Relaxed crystal structures

CaCo2As2 (I4/mmm), relaxed in revTPSS:
{"group": "I4/mmm", "cell": {"a": 3.959, "c": 10.107}, "sites": [["Ca", "2a", 0, 0, 0], ["Co", "4d", 0, 0.5, 0.25], ["As", "4e", 0, 0, 0.3662]]}

Zr2TaCo2 (Immm), relaxed in revTPSS:
{"group": "Immm", "cell": {"a": 3.834, "b": 5.269, "c": 8.187}, "sites": [["Zr", "4i", 0, 0, 0.2982], ["Ta", "2b", 0, 0.5, 0.5], ["Co", "4g", 0, 0.271, 0]]}

Zr2TaCo2 (I4/mmm), relaxed in revTPSS:
{"group": "I4/mmm", "cell": {"a": 3.055, "c": 17.635}, "sites": [["Ta", "2a", 0, 0, 0], ["Co", "4e", 0, 0, 0.4202], ["Zr", "4e", 0, 0, 0.1835]]}
